Relaxed point defects in Ca2Bi2O5 (P-1)

Each is one defect in a periodic cell, named by the atoms that it adds and removes. Nearby atoms may have rearranged, and its site needn't be the most stable one. Unless it was free, the lattice is the bulk crystal's, which may come from another functional.

O in place of one Bi atom (Bi11Ca12O31, charge +1), loosely relaxed in r2SCAN:
54
Lattice="10.1114 0.036 0.0249 -0.625 10.1455 0.0053 -4.7661 -3.4597 8.722" pbc="T T T"
Bi 2.48 5.639 0.132
O 6.258 9.163 0.194
Ca 8.357 0.825 0.254
O 7.532 6.564 0.375
O 3.114 8.19 0.649
O 8.718 3.927 0.713
O 0.391 0.608 1.193
Ca 5.172 1.115 1.419
Ca -0.569 6.421 1.51
Ca 1.981 2.205 1.646
Bi 5.964 7.674 1.623
O 0.452 8.58 1.827
O 1.724 5.527 2.062
O 0.222 -0.434 2.199
O 7.297 1.477 2.321
O 4.168 2.967 2.357
O 3.145 0.496 2.723
Bi 2.715 8.611 2.681
O 5.6 -0.87 2.874
Ca -1.595 3.312 2.934
Bi 4.487 4.838 3.126
O 7.627 7.734 3.065
O -0.828 5.417 3.608
O 0.979 2.714 3.752
O 6.553 4.797 3.784
Bi 7.134 0.313 4.079
Ca 1.266 4.99 4.286
Ca 3.49 1.856 4.501
Bi -2.278 6.418 4.701
O -1.824 2.296 5.013
O 3.8 4.166 5.009
O 5.59 1.304 5.15
Bi 0.194 2.071 5.596
Ca 6.364 3.422 5.774
O 2.067 6.562 5.833
Bi 4.319 7.06 5.781
O -0.751 7.431 5.838
O -2.93 -2.293 5.932
Bi 1.954 -1.592 6.066
O 0.622 3.961 6.378
O -2.502 5.222 6.395
O 2.874 1.366 6.705
O 4.133 -1.451 6.819
Bi -1.445 -1.165 7.082
Ca 2.774 4.406 7.209
Ca 5.109 0.595 7.375
Ca -0.449 5.679 7.503
O 4.412 5.981 7.525
O -4.099 2.834 8.043
O 1.5 -1.54 8.092
O -2.911 0.058 8.351
Ca -3.615 5.868 8.402
O -1.424 -2.536 8.607
Bi 2.127 1.077 8.642

O in place of one Bi atom (Bi11Ca12O31, charge +3), loosely relaxed in r2SCAN:
54
Lattice="10.1114 0.036 0.0249 -0.625 10.1455 0.0053 -4.7661 -3.4597 8.722" pbc="T T T"
Bi 7.006 4.595 0.044
O 6.117 9.239 0.052
Ca 8.355 0.851 0.286
O 7.65 6.702 0.528
O 3.182 8.16 0.597
O 8.874 3.989 0.774
Ca 5.219 1.107 1.309
Ca -0.333 6.157 1.36
Ca 2.014 2.246 1.468
Bi 6.071 7.861 1.599
O -0.01 1.206 1.668
O 0.481 8.317 1.841
O 1.979 5.359 1.918
O 4.056 2.684 2.47
O 7.239 1.444 2.569
Bi 2.614 8.386 2.63
O 5.349 -0.757 2.869
O 2.547 0.254 2.913
Ca -1.265 3.073 2.908
O 7.515 8.878 2.882
Bi 4.65 4.568 3.039
Bi 0.277 -0.278 3.098
O -0.714 5.347 3.539
O 6.705 4.302 3.671
O 1.053 2.803 4.042
Bi 6.886 0.073 4.087
Ca 1.408 5.134 4.173
Bi -2.408 6.142 4.425
Ca 3.282 1.79 4.606
O 3.943 4.163 5.015
O 5.593 1.253 5.206
O -1.51 0.337 5.351
O 0.349 2.809 5.351
O 6.693 -1.583 5.745
Ca 6.165 3.421 5.772
O 1.934 6.675 5.844
Bi 4.193 7.051 5.815
O -0.861 7.722 5.942
O 0.753 3.996 6.108
Bi 1.943 -1.408 6.227
O -2.545 5.171 6.305
Bi -1.708 -1.214 6.833
O 4.061 -1.473 6.91
O 3.036 1.413 6.867
Ca 2.815 4.337 7.22
Ca -0.5 5.692 7.291
Ca 5.184 0.475 7.369
O 4.393 6.022 7.602
O -3.904 2.879 8.012
O -2.64 0.113 8.198
O 1.567 -1.324 8.272
Ca -3.632 5.556 8.389
O -1.625 -2.536 8.477
Bi -2.026 2.293 8.728

O in place of one Bi atom (Bi11Ca12O31, charge -1), loosely relaxed in r2SCAN:
54
Lattice="10.1114 0.036 0.0249 -0.625 10.1455 0.0053 -4.7661 -3.4597 8.722" pbc="T T T"
O 6.188 9.181 0.087
Bi 2.478 5.744 0.191
O 7.542 6.491 0.192
Ca 8.335 0.818 0.266
O 8.701 3.774 0.659
O 3.066 8.245 0.674
O 0.39 0.67 1.195
Ca 5.19 1.039 1.433
Ca -0.65 6.572 1.52
Bi 6.045 7.648 1.518
Ca 2.039 2.154 1.709
O 0.478 8.672 1.881
O 1.702 5.782 2.108
O 0.304 -0.311 2.276
O 7.314 1.39 2.326
O 4.168 2.902 2.385
O 7.755 7.937 2.638
Bi 2.738 8.543 2.735
O 3.184 0.44 2.797
O 5.615 -0.952 2.89
Ca -1.626 3.287 2.909
Bi 4.558 4.745 3.189
O -0.874 5.418 3.559
O 0.995 2.744 3.713
O 6.568 4.465 3.655
Bi 7.189 0.185 4.052
Ca 1.198 5.033 4.215
Ca 3.603 1.779 4.555
Bi -2.366 6.436 4.64
O -1.766 2.219 4.995
O 3.942 4.046 5.093
O 5.678 1.188 5.178
Bi 0.248 2.053 5.549
O 2.089 6.54 5.737
Ca 6.42 3.371 5.788
Bi 4.405 7.143 5.858
O -0.798 7.445 5.928
Bi 1.873 -1.653 6.04
O 0.603 3.955 6.323
O -3.293 -1.823 6.462
O -2.59 5.194 6.466
O 2.887 1.207 6.639
O 4.014 -1.489 6.857
Ca 2.751 4.459 7.128
Bi -1.482 -1.098 7.219
Ca 5.23 0.424 7.388
Ca -0.554 5.637 7.459
O 4.362 6 7.58
O 1.491 -1.531 8.103
O -4.119 2.785 8.053
Ca -3.638 5.925 8.407
O -2.826 0.151 8.587
Bi 2.138 0.98 8.574
O -1.411 -2.527 8.688

O in place of one Bi atom (Bi11Ca12O31, charge -3), loosely relaxed in r2SCAN:
54
Lattice="10.1114 0.036 0.0249 -0.625 10.1455 0.0053 -4.7661 -3.4597 8.722" pbc="T T T"
O 7.48 6.491 0.116
Bi 2.59 5.741 0.196
O 6.164 9.236 0.16
Ca 8.307 0.979 0.294
O 0.433 1.548 0.367
O 8.553 3.759 0.553
O 3.304 8.235 0.775
Ca -0.703 6.558 1.427
Ca 5.103 0.834 1.53
Bi 5.965 7.698 1.592
O 0.623 8.337 1.66
O -0.153 1.546 1.756
Ca 2.029 2.229 1.803
O 1.969 5.406 2.159
O 7.132 1.392 2.373
O 4.215 2.777 2.51
O 7.764 7.863 2.661
Bi 2.425 8.402 2.686
O 3.069 0.34 2.787
Ca -1.636 3.174 2.799
O 5.699 -1.005 3.044
Bi 4.556 4.654 3.259
O -0.854 5.324 3.452
O 6.603 4.415 3.684
O 1.353 2.685 4.035
Bi 7.204 0.195 4.109
Ca 1.17 4.999 4.259
Ca 3.577 1.681 4.61
Bi -2.348 6.314 4.582
O -1.732 2.291 4.934
O 4.045 3.979 5.209
O 5.694 1.114 5.307
Bi 0.242 2.088 5.699
O 2.155 6.518 5.69
O -0.731 7.295 5.831
Ca 6.416 3.306 5.851
Bi 4.446 7.128 5.857
Bi 1.895 -1.66 5.974
O 0.539 4.036 6.395
O -3.276 -1.774 6.48
O 2.526 1.123 6.542
O -2.696 5.197 6.546
O 3.995 -1.452 6.713
Bi -1.348 -1.179 7.152
Ca 2.688 4.552 7.162
Ca -0.64 5.668 7.519
Ca 5.462 0.126 7.591
O 4.302 6.043 7.626
O 1.447 -1.517 8.022
O -4.085 2.528 8.121
Ca -3.751 6.095 8.517
O -1.31 -2.61 8.623
O -2.441 0.153 8.554
Bi 2.012 1.006 8.555

O in place of one Bi atom (Bi11Ca12O31, charge +2, atomic moments summing to 0.9 μB), loosely relaxed in r2SCAN:
54
Lattice="10.1114 0.036 0.0249 -0.625 10.1455 0.0053 -4.7661 -3.4597 8.722" pbc="T T T"
Bi 2.5 5.63 0.121
Ca 8.263 0.907 0.196
O 6.289 9.168 0.201
O 7.551 6.554 0.363
O 8.716 3.927 0.706
O 3.126 8.204 0.67
O 0.333 0.526 1.325
Ca 5.153 1.147 1.404
Ca -0.557 6.279 1.478
Ca 2.005 2.279 1.635
Bi 6.023 7.651 1.603
O 0.338 8.574 1.875
O 1.738 5.46 2.047
O 0.142 -0.514 2.187
O 7.286 1.486 2.305
O 4.149 2.979 2.363
O 3.075 0.47 2.712
Bi 2.885 8.621 2.721
O 5.593 -0.854 2.852
Ca -1.626 3.327 2.942
Bi 4.486 4.853 3.138
O 7.648 7.749 3.066
O -0.819 5.407 3.612
O 0.985 2.692 3.746
O 6.56 4.811 3.779
Bi 7.144 0.362 4.097
Ca 1.274 4.983 4.291
Ca 3.469 1.867 4.493
Bi -2.271 6.421 4.694
O -1.834 2.273 4.999
O 3.825 4.177 5.03
O 5.576 1.324 5.136
Bi 0.201 2.067 5.598
Ca 6.364 3.432 5.769
Bi 4.333 7.068 5.824
O -0.749 7.431 5.846
O -2.914 -2.298 5.899
O 2.072 6.559 5.861
Bi 1.933 -1.6 6.034
O 0.648 3.951 6.377
O -2.477 5.216 6.391
O 2.856 1.359 6.688
O 4.122 -1.425 6.804
Bi -1.451 -1.166 7.072
Ca 2.804 4.427 7.218
Ca 5.098 0.608 7.349
Ca -0.404 5.668 7.488
O 4.429 6.054 7.618
O 1.475 -1.528 8.07
O -4.083 2.873 8.058
O -2.927 0.072 8.332
Ca -3.545 5.798 8.381
O -1.48 -2.513 8.623
Bi 2.115 1.068 8.621

O in place of one Bi atom (Bi11Ca12O31, charge +4, atomic moments summing to 0.9 μB), loosely relaxed in r2SCAN:
54
Lattice="10.1114 0.036 0.0249 -0.625 10.1455 0.0053 -4.7661 -3.4597 8.722" pbc="T T T"
Bi 2.73 5.747 0.021
O 6.133 9.251 0.047
Ca 8.372 0.874 0.27
O 7.646 6.714 0.516
O 3.186 8.171 0.609
O 8.824 4.013 0.724
Ca 5.248 1.125 1.308
Ca 2.055 2.176 1.372
Ca -0.343 6.149 1.372
Bi 6.069 7.87 1.594
O -0.021 1.28 1.725
O 0.471 8.319 1.837
O 1.97 5.333 1.934
O 4.043 2.685 2.448
O 7.218 1.426 2.536
Bi 2.605 8.408 2.63
Ca -1.405 3.091 2.801
O 5.338 -0.741 2.883
O 2.536 0.277 2.893
O 7.527 8.881 2.871
Bi 4.633 4.576 3.01
Bi 0.259 -0.276 3.097
O -0.672 5.245 3.573
O 6.679 4.301 3.676
Bi 6.902 0.064 4.075
Ca 1.466 5.139 4.176
O 0.884 2.691 4.352
Bi -2.359 6.112 4.434
Ca 3.428 1.72 4.561
O 3.862 4.164 4.969
O 5.641 1.265 5.209
O -1.479 0.351 5.32
O 0.338 2.771 5.607
O 6.723 -1.588 5.7
Ca 6.146 3.44 5.782
Bi 4.224 7.074 5.792
O 1.95 6.641 5.851
O -0.856 7.719 5.897
Bi 1.951 -1.437 6.199
O 0.686 3.937 6.239
O -2.51 5.144 6.305
Bi -1.688 -1.205 6.794
O 3.039 1.472 6.804
O 4.075 -1.458 6.877
Ca 2.864 4.41 7.256
Ca 5.189 0.495 7.367
Ca -0.56 5.816 7.395
O 4.431 6.052 7.586
O -3.913 2.883 8.028
O 1.561 -1.334 8.234
O -2.627 0.104 8.166
O -1.578 -2.566 8.417
Ca -3.63 5.515 8.388
Bi 2.211 1.179 8.684

O in place of one Bi atom (Bi11Ca12O31, charge -2, atomic moments summing to 0.9 μB), loosely relaxed in r2SCAN:
54
Lattice="10.1114 0.036 0.0249 -0.625 10.1455 0.0053 -4.7661 -3.4597 8.722" pbc="T T T"
Ca 8.184 0.959 0.22
Bi 2.568 5.696 0.21
O 7.549 6.505 0.183
O 6.149 9.219 0.153
O 0.374 1.398 0.458
O 8.618 3.747 0.583
O 3.205 8.154 0.697
Ca 5.134 0.842 1.517
Ca -0.626 6.551 1.477
Bi 5.991 7.689 1.601
O -0.12 1.401 1.733
O 0.574 8.411 1.741
Ca 2.126 2.141 1.795
O 1.845 5.53 2.147
O 7.18 1.387 2.343
O 4.229 2.802 2.465
O 7.762 7.917 2.681
Bi 2.424 8.391 2.668
O 3.116 0.328 2.828
Ca -1.705 3.241 2.836
O 5.708 -0.983 3.005
Bi 4.54 4.676 3.247
O -0.855 5.347 3.499
O 6.581 4.448 3.651
O 1.342 2.683 3.949
Bi 7.222 0.169 4.077
Ca 1.188 4.993 4.269
Ca 3.604 1.703 4.59
Bi -2.346 6.368 4.593
O -1.694 2.296 4.919
O 4.038 4.006 5.192
O 5.718 1.139 5.263
Bi 0.285 2.056 5.644
O 2.107 6.524 5.745
Ca 6.459 3.314 5.798
Bi 4.423 7.156 5.888
O -0.784 7.363 5.887
Bi 1.854 -1.656 5.995
O -3.304 -1.743 6.442
O 0.596 3.984 6.386
O -2.631 5.161 6.505
O 2.686 1.181 6.591
O 3.975 -1.437 6.756
Bi -1.421 -1.167 7.234
Ca 2.736 4.518 7.179
Ca 5.362 0.288 7.457
Ca -0.595 5.632 7.489
O 4.335 6.076 7.664
O 1.417 -1.531 8.049
O -4.056 2.646 8.075
Ca -3.649 5.832 8.463
O -2.659 0.102 8.618
Bi 2.074 1.038 8.575
O -1.393 -2.632 8.679

Ca in place of one O atom (Bi12Ca13O29, charge +2), loosely relaxed in r2SCAN:
54
Lattice="10.1114 0.036 0.0249 -0.625 10.1455 0.0053 -4.7661 -3.4597 8.722" pbc="T T T"
O 3.456 0.802 0.018
O 6.141 9.253 0.133
Ca 8.506 0.848 0.245
O 7.518 6.539 0.355
O 3.112 7.953 0.532
O 8.778 3.972 0.706
O 0.44 0.691 1.217
Ca 5.402 1.046 1.327
Ca -0.512 6.226 1.334
Ca 2.134 2.107 1.594
Bi 6.222 7.886 1.712
O 0.613 8.161 1.896
O 2.043 5.671 2.056
O 7.482 1.447 2.345
O 4.213 2.732 2.458
Bi 2.607 7.876 2.51
O 7.976 8.625 2.581
Ca -1.524 3.319 2.923
Bi 4.708 4.688 2.94
O 5.679 -0.725 3.008
Bi 0.404 -0.359 2.982
O 2.663 0.037 3.191
O -0.746 5.42 3.507
O 6.651 4.483 3.684
O 1.092 2.662 3.78
Bi 7.307 0.371 4.125
Ca 1.302 4.992 4.265
Ca 3.342 2.201 4.537
Bi -2.27 6.359 4.62
Ca 4.263 -0.433 4.694
O 3.846 4.386 4.905
O 5.56 1.295 5.145
O -1.758 2.332 5.053
Bi 0.23 2.047 5.666
Ca 6.414 3.411 5.782
O 2.191 6.561 5.781
Bi 4.374 6.798 5.842
O -0.659 7.271 5.948
Bi 1.767 -1.69 6.17
O 0.635 3.974 6.339
O -2.646 5.27 6.422
O 2.989 1.249 6.62
O 4.356 -1.497 6.703
Bi -1.605 -1.309 7.089
Ca 2.651 4.457 7.297
Ca 5.245 0.556 7.498
Ca -0.595 5.54 7.512
O 4.381 5.866 7.652
O -3.979 2.683 8.017
O 1.806 -1.493 8.231
O -2.872 0.041 8.532
Ca -3.625 5.838 8.513
Bi 2.177 1.001 8.566
Bi -2.113 2.069 8.711

Ca in place of one O atom (Bi12Ca13O29, charge +4), loosely relaxed in r2SCAN:
54
Lattice="10.1114 0.036 0.0249 -0.625 10.1455 0.0053 -4.7661 -3.4597 8.722" pbc="T T T"
O 6.105 9.231 0.031
O 7.677 6.608 0.295
Ca 8.163 0.798 0.542
O 3.281 7.946 0.609
O 8.748 3.968 0.691
O 0.217 1.085 1.32
Ca -0.397 6.143 1.388
Ca 4.947 0.946 1.502
Bi 6.241 7.938 1.651
Ca 1.791 2.728 1.779
O 1.798 5.108 1.903
O 0.628 8.191 1.857
O 7.879 9.125 2.261
O 7.029 1.56 2.392
O 4.003 2.802 2.399
Bi 2.806 8.278 2.63
O 2.778 0.15 2.844
O 5.484 -0.857 2.878
Bi 0.399 -0.315 2.874
Ca -1.66 3.284 2.901
Bi 4.603 4.719 2.857
O -0.787 5.399 3.539
O 6.579 4.58 3.561
O 1.096 2.623 3.928
Bi 7.001 0.375 4.118
Ca 1.29 4.999 4.277
Ca 3.339 1.786 4.448
Bi -2.268 6.417 4.554
O 3.854 4.495 4.893
O -1.831 2.234 4.965
O 5.434 1.392 5.131
Ca 6.382 3.436 5.595
Bi 4.287 6.681 5.577
Bi 0.144 2.126 5.732
O 2.191 6.58 5.807
O -0.688 7.54 5.781
Bi 2.358 -1.411 6.101
O 0.648 4.043 6.342
O -2.562 5.268 6.284
O 2.749 1.099 6.686
O 4.373 -1.551 6.883
Bi -0.702 -1.17 7.218
Ca 5.044 0.744 7.3
Ca 2.711 4.547 7.268
Ca -0.529 5.656 7.423
O 4.634 5.962 7.492
Ca -3.77 -2.163 7.995
O 1.365 -1.472 8.024
O -3.955 2.816 7.96
O -2.976 -0.048 8.173
O -1.484 -2.67 8.424
Ca -3.521 5.088 8.382
Bi 2.145 1.182 8.727
Bi -2.184 1.956 8.694

Ca in place of one O atom (Bi12Ca13O29, charge -2), loosely relaxed in r2SCAN:
54
Lattice="10.1114 0.036 0.0249 -0.625 10.1455 0.0053 -4.7661 -3.4597 8.722" pbc="T T T"
Bi 6.957 4.554 0.033
O 6.374 9.369 0.04
Ca 8.49 1.084 0.2
O 7.671 6.674 0.352
O 3.33 9.462 0.422
O 8.853 3.943 0.735
O 0.484 0.818 1.121
Ca 5.463 0.945 1.195
Ca -0.375 6.354 1.462
Bi 6.208 7.919 1.547
Ca 1.614 2.738 1.614
O 0.73 8.371 1.895
O 1.525 5.081 2.167
Bi 3.224 6.378 2.159
O 7.463 1.48 2.336
O 3.571 1.791 2.366
Ca 3.39 -0.686 2.524
O 7.948 8.345 2.609
Bi 4.789 3.889 2.798
O 5.66 -0.73 2.947
Bi 0.173 -0.349 2.879
Ca -1.598 3.392 3.026
O -0.824 5.539 3.635
O 0.663 2.736 3.694
O 6.609 4.672 3.661
O 2.023 -0.111 4.199
Bi 7.089 0.346 4.207
Ca 1.226 4.952 4.361
Ca 3.286 1.732 4.646
Bi -2.401 6.497 4.617
O 3.822 3.986 4.767
O 5.501 1.432 5.141
O -1.887 2.459 5.13
Bi 0.126 1.99 5.614
Ca 6.194 3.624 5.701
O 2.085 6.599 5.745
Bi 4.35 7.245 5.671
O -0.844 7.511 5.884
O 6.77 -1.44 6.036
Bi 1.837 -1.516 6.103
O 0.717 3.877 6.424
O -2.569 5.284 6.41
O 4.045 -1.389 6.788
O 2.906 1.387 6.837
Bi -1.556 -1.129 7.193
Ca 2.851 4.489 7.163
Ca -0.433 5.677 7.246
Ca 5.124 0.558 7.264
O 4.503 6.039 7.352
Bi -2.104 2.288 8.027
O -4.074 3.057 7.972
O 1.628 -1.196 8.322
O -2.951 0.394 8.349
Ca -3.631 5.819 8.447

Ca in place of one O atom (Bi12Ca13O29, charge +3, atomic moments summing to 0.7 μB), loosely relaxed in r2SCAN:
54
Lattice="10.1114 0.036 0.0249 -0.625 10.1455 0.0053 -4.7661 -3.4597 8.722" pbc="T T T"
O 7.641 6.583 0.379
Ca 8.141 0.767 0.531
O 3.265 7.916 0.612
O 8.791 3.975 0.675
Ca 5.003 1.116 1.32
O 0.155 1.126 1.39
Ca -0.391 6.143 1.385
Bi 6.24 7.908 1.641
Ca 1.833 2.703 1.788
O 0.616 8.221 1.839
O 1.815 5.104 1.927
O 7.854 9.101 2.296
O 7.042 1.608 2.366
O 4.027 2.823 2.416
Bi 2.823 8.363 2.636
O 5.429 -0.733 2.736
O 2.699 0.202 2.829
Bi 0.383 -0.313 2.902
Ca -1.603 3.263 2.889
Bi 4.626 4.732 2.911
O -0.751 5.371 3.526
O 6.616 4.578 3.583
O 1.108 2.62 3.928
Bi 6.963 0.379 4.059
Ca 1.311 4.974 4.292
Ca 3.353 1.784 4.449
Bi -2.206 6.4 4.584
O 3.856 4.453 4.913
O -1.805 2.197 4.957
O 5.442 1.414 5.128
Ca 6.422 3.421 5.601
Bi 4.27 6.754 5.597
Bi 0.177 2.089 5.737
O 2.186 6.534 5.837
O -0.56 7.456 5.835
Bi 2.17 -1.533 6.163
O -2.496 5.22 6.292
O 0.656 4.008 6.356
O 2.767 1.277 6.71
O 4.391 -1.545 6.786
Bi -1.139 -1.169 6.986
Ca 5.024 0.739 7.266
Ca 2.761 4.442 7.254
Ca -0.493 5.64 7.435
O 4.637 5.975 7.497
O -3.948 2.832 7.97
Ca -3.881 -2.142 8.054
O 1.615 -1.491 8.163
O -2.996 -0.027 8.207
O -1.582 -2.656 8.429
Ca -3.499 5.127 8.37
Bi 2.144 1.098 8.729
Bi -2.168 1.994 8.728
O 1.389 5.697 8.718

Ca in place of one O atom (Bi12Ca13O29, charge -1, atomic moments summing to 0.7 μB), loosely relaxed in r2SCAN:
54
Lattice="10.1114 0.036 0.0249 -0.625 10.1455 0.0053 -4.7661 -3.4597 8.722" pbc="T T T"
Bi 6.993 4.538 0.038
O 6.318 9.343 0.04
Ca 8.517 1.037 0.172
O 3.201 9.861 0.258
O 7.672 6.663 0.365
O 8.89 3.934 0.75
O 0.51 0.829 1.12
Ca 5.51 1.02 1.196
Ca -0.384 6.354 1.483
Ca 1.576 2.788 1.635
Bi 6.21 7.898 1.554
O 0.733 8.375 1.868
O 1.531 5.117 2.165
Bi 3.187 6.488 2.207
Ca 3.352 -0.549 2.406
O 7.496 1.458 2.354
O 3.581 1.899 2.355
O 7.938 8.351 2.613
Bi 4.762 3.95 2.791
O 5.615 -0.704 2.883
Bi 0.184 -0.347 2.871
Ca -1.593 3.381 3.043
O 0.674 2.726 3.736
O 6.62 4.642 3.666
O -0.816 5.531 3.659
O 2.043 -0.087 4.151
Bi 7.07 0.324 4.164
Ca 1.235 4.95 4.367
Ca 3.299 1.745 4.642
Bi -2.421 6.464 4.62
O 3.826 4.01 4.772
O 5.501 1.395 5.131
O -1.898 2.366 5.129
Bi 0.123 1.979 5.626
Ca 6.2 3.572 5.683
O 2.078 6.596 5.749
Bi 4.337 7.185 5.679
O -0.876 7.535 5.916
Bi 1.89 -1.504 6.081
O -3.281 -1.671 6.196
O 0.691 3.854 6.425
O -2.569 5.235 6.407
O 4.069 -1.394 6.753
O 2.925 1.388 6.836
Ca 2.824 4.441 7.169
Ca -0.433 5.69 7.242
Bi -1.525 -1.3 7.306
Ca 5.152 0.55 7.277
O 4.424 6.019 7.393
O -4.063 3.034 7.977
Bi -2.093 2.31 8.066
O 1.688 -1.2 8.29
O -2.871 0.374 8.323
Ca -3.708 5.754 8.408

Ca in place of one Bi atom (Bi11Ca13O30, charge -1), loosely relaxed in r2SCAN:
54
Lattice="10.1114 0.036 0.0249 -0.625 10.1455 0.0053 -4.7661 -3.4597 8.722" pbc="T T T"
O 3.351 0.815 0.014
O 6.113 9.291 0.049
Bi 2.668 5.85 0.11
Ca 8.394 0.869 0.218
O 7.476 6.545 0.271
O 3.142 7.977 0.468
O 8.778 3.928 0.714
O 0.336 0.71 1.194
Ca 5.354 0.991 1.306
Ca -0.596 6.319 1.368
Bi 6.059 7.834 1.559
Ca 1.979 2.17 1.694
O 0.542 8.2 1.849
O 2.126 5.681 2.13
O 7.381 1.398 2.344
O 4.146 2.574 2.475
O 7.847 8.366 2.5
Ca 2.668 8.178 2.707
O 5.493 -0.804 2.931
Bi 0.264 -0.442 2.933
Ca -1.594 3.281 2.965
Bi 4.546 4.536 3.072
O 2.368 0.044 3.461
O -0.846 5.442 3.507
O 0.807 2.808 3.651
O 6.559 4.415 3.682
Bi 7.066 0.213 4.102
Ca 1.27 5.122 4.167
Ca 3.539 1.637 4.571
Bi -2.306 6.465 4.627
O 3.762 4.047 4.984
O 2.299 7.067 4.97
O -1.788 2.325 5.125
O 5.62 1.26 5.258
Bi 0.234 2.195 5.585
Ca 6.386 3.409 5.792
Bi 4.489 7.195 5.777
O -0.736 7.439 5.87
Bi 1.957 -1.383 6.011
O 0.681 4.134 6.262
O -3.281 -1.648 6.368
O -2.692 5.314 6.405
O 2.835 1.208 6.723
O 4.047 -1.467 6.829
Ca 2.802 4.348 7.144
Bi -1.468 -1.122 7.301
Ca 5.341 0.402 7.434
Ca -0.646 5.641 7.442
O 4.293 6.015 7.475
O -4.036 2.777 8.074
O 1.602 -1.404 8.161
Ca -3.709 5.773 8.526
O -2.766 0.093 8.613
Bi 2.134 0.964 8.677

Bi in place of one O atom (Bi13Ca12O29, charge +1), loosely relaxed in r2SCAN:
54
Lattice="10.1114 0.036 0.0249 -0.625 10.1455 0.0053 -4.7661 -3.4597 8.722" pbc="T T T"
O 3.542 0.758 0.082
Bi 2.49 5.682 0.063
O 6.184 9.192 0.126
Ca 8.426 0.787 0.17
O 7.429 6.529 0.447
O 3.159 7.899 0.615
O 8.752 4.066 0.694
O 0.378 0.658 1.104
Ca 5.408 1.109 1.361
Ca -0.552 6.348 1.44
Ca 1.937 2.266 1.535
Bi 6.194 7.882 1.736
O 1.82 5.162 1.959
O 0.723 8.183 1.963
O 7.442 1.624 2.155
O 4.118 2.74 2.349
O 8.05 8.449 2.532
Bi 2.853 8.397 2.689
O 5.47 -0.636 2.824
Bi 0.32 -0.377 2.896
Ca -1.62 3.406 2.917
Bi 4.54 4.682 2.926
O 2.614 0.177 3.009
O -0.789 5.484 3.607
O 6.527 4.635 3.686
O 0.93 2.577 3.756
Bi 7.048 0.589 4.062
Ca 1.292 4.886 4.209
Ca 3.369 1.84 4.429
Bi -2.221 6.482 4.729
O 3.677 4.24 4.844
O -1.89 2.374 5.021
O 5.463 1.534 5.133
Bi 0.102 2.032 5.632
Bi 4.207 6.636 5.748
Ca 6.322 3.562 5.777
O 2.031 6.434 5.791
Bi 2.086 -1.659 5.983
O -0.593 7.485 6.03
O 0.548 3.92 6.327
Bi -3.27 -1.48 6.436
O -2.523 5.276 6.451
O 2.753 1.501 6.734
O 4.131 -1.628 6.769
Ca 2.642 4.201 7.223
Ca 4.966 0.799 7.33
Bi -0.758 -1.104 7.51
Ca -0.511 5.59 7.533
O 4.356 5.636 7.538
O 1.668 -1.489 8.041
O -4.124 2.847 8.048
O -3.092 -0.074 8.214
Ca -3.661 5.783 8.509
Bi 2.083 1.041 8.704

Bi in place of one O atom (Bi13Ca12O29, charge +3), loosely relaxed in r2SCAN:
54
Lattice="10.1114 0.036 0.0249 -0.625 10.1455 0.0053 -4.7661 -3.4597 8.722" pbc="T T T"
O 6.066 9.247 0.041
Bi 2.558 5.615 0.085
Ca 8.425 0.662 0.286
O 7.279 6.528 0.301
O 3.136 7.907 0.61
O 8.674 4.108 0.729
O 0.496 0.782 1.081
Ca 5.374 1.187 1.238
Ca -0.776 6.372 1.418
Bi 6.138 7.922 1.636
Ca 1.978 2.54 1.755
O 2.065 5.048 2.022
O 0.692 8.115 2.051
O 8.073 8.539 2.206
O 7.401 1.453 2.327
O 4.188 2.715 2.455
Bi 2.863 8.395 2.711
O 5.407 -0.58 2.756
Bi 0.351 -0.348 2.878
Ca -1.611 3.338 2.912
Bi 4.587 4.684 2.889
O 2.586 0.154 3.052
O -0.844 5.461 3.523
O 6.579 4.641 3.712
O 0.912 2.696 3.767
Bi 6.989 0.413 4.128
Ca 1.229 5.044 4.2
Ca 3.408 1.798 4.482
Bi -2.313 6.47 4.585
O 3.752 4.358 4.869
O -1.903 2.266 5.015
O 5.483 1.439 5.209
Bi 0.119 2.151 5.641
Ca 6.381 3.492 5.716
Bi 4.269 6.529 5.654
O 2.178 6.527 5.781
O -0.502 7.506 5.802
Bi 2.312 -1.512 6.11
O 0.458 4.097 6.261
O -2.717 5.445 6.441
O 2.733 1.251 6.687
O 4.488 -1.594 6.766
Bi -0.838 -1.003 6.819
Ca 2.521 4.364 7.206
Ca 4.975 0.766 7.387
Ca -0.626 5.707 7.459
O 4.359 5.695 7.537
Bi -3.358 -2.055 7.598
O 1.924 -1.469 8.143
O -4.072 2.865 8.128
O -3.15 -0.053 8.338
O -1.265 -2.343 8.5
Ca -3.76 5.168 8.543
Bi 2.008 0.97 8.667

Bi in place of one O atom (Bi13Ca12O29, charge +5), loosely relaxed in r2SCAN:
54
Lattice="10.1114 0.036 0.0249 -0.625 10.1455 0.0053 -4.7661 -3.4597 8.722" pbc="T T T"
Bi 6.91 4.616 0.025
Bi 2.646 5.608 0.035
O 6.048 9.207 0.041
O 7.659 6.587 0.314
Ca 8.212 0.749 0.456
O 3.18 7.803 0.567
O 8.764 3.986 0.719
O 0.418 1.026 1.036
Ca -0.423 6.129 1.422
Ca 5.052 0.991 1.525
Bi 6.299 7.951 1.678
Ca 1.819 2.797 1.757
O 1.819 5.159 1.917
O 0.658 8.152 1.911
O 7.956 9.145 2.186
O 7.121 1.546 2.382
O 4.019 2.805 2.4
Bi 2.853 8.262 2.665
O 5.484 -0.852 2.847
Bi 0.457 -0.3 2.801
O 2.782 0.117 2.867
Ca -1.696 3.332 2.928
Bi 4.599 4.724 2.852
O 6.552 4.617 3.619
O -0.828 5.436 3.583
O 1.025 2.622 3.853
Bi 7.033 0.401 4.14
Ca 1.253 5.011 4.276
Ca 3.339 1.794 4.443
Bi -2.312 6.465 4.581
O 3.793 4.452 4.872
O -1.865 2.236 4.976
O 5.437 1.392 5.118
Ca 6.374 3.436 5.622
Bi 4.258 6.551 5.6
Bi 0.125 2.102 5.689
O 2.157 6.581 5.793
O -0.704 7.616 5.805
Bi 2.411 -1.418 6.089
O 0.551 4.026 6.31
O -2.661 5.35 6.338
O 2.746 1.127 6.7
O 4.376 -1.562 6.966
Bi -0.572 -1.094 7.258
Ca 5.032 0.781 7.313
Ca 2.595 4.464 7.265
Ca -0.586 5.653 7.426
O 4.46 5.821 7.528
Bi -3.571 -2.142 7.792
O 1.447 -1.477 8.028
O -3.956 2.807 7.983
O -3.055 -0.121 8.176
Ca -3.67 5.048 8.404
O -1.375 -2.582 8.52
